Relaxed crystal structures

SbSI (P21/m), relaxed in r2SCAN+D4:
{"group": "P2_1/m", "cell": {"a": 5.57, "b": 4.104, "c": 8.352, "beta": 88.54}, "sites": [["Sb", "2e", -0.0616, 0.25, 0.1901], ["S", "2e", 0.7512, 0.75, 0.0245], ["I", "2e", 0.275, 0.75, 0.3535]]}

Li3SbSI4 (P21), relaxed in r2SCAN+D4:
{"group": "P2_1", "cell": {"a": 9.393, "b": 4.413, "c": 15.428, "beta": 102.17}, "sites": [["Sb", "2a", -0.0184, 0.295, 0.0968], ["S", "2a", 0.8497, 0.7273, 0.0043], ["I", "2a", 0.1925, 0.7057, 0.2057], ["I", "2a", 0.9899, 0.2202, 0.3763], ["I", "2a", 0.604, 0.2249, 0.1325], ["I", "2a", 0.4159, 0.2247, 0.6198], ["Li", "2a", 0.8789, 0.7211, 0.446], ["Li", "2a", 0.4831, 0.7218, 0.189], ["Li", "2a", 0.3079, 0.7239, 0.6878]]}

SbSI (Pmmn), relaxed in r2SCAN+D4:
{"group": "Pmmn", "origin": 2, "cell": {"a": 5.428, "b": 4.107, "c": 9.027}, "sites": [["Sb", "2a", 0.25, 0.25, 0.1148], ["S", "2b", 0.75, 0.25, 0.0868], ["I", "2b", 0.25, 0.75, 0.3625]]}
